Relaxed crystal structures

In3VO6 (R3), relaxed in r2SCAN+U:
{"group": "R3", "cell": {"a": 5.408, "c": 14.307}, "sites": [["V", "3a", 0, 0, 0.35], ["In", "3a", 0, 0, 0.1373], ["In", "3a", 0, 0, 0.6422], ["In", "3a", 0, 0, 0.8563], ["O", "9b", 0.292, 0.0075, 0.2533], ["O", "9b", 0.7051, 0.0244, 0.7491]]}

BaTa2V2O11 (R-3m), relaxed in r2SCAN+U:
{"group": "R-3m", "cell": {"a": 5.554, "c": 28.273}, "sites": [["Ba", "3a", 0, 0, 0], ["Ta", "6c", 0, 0, 0.1307], ["V", "6c", 0, 0, 0.3984], ["O", "6c", 0, 0, 0.3404], ["O", "9d", 0.5, 0, 0.5], ["O", "18h", 0.1613, 0.8387, 0.0832]]}
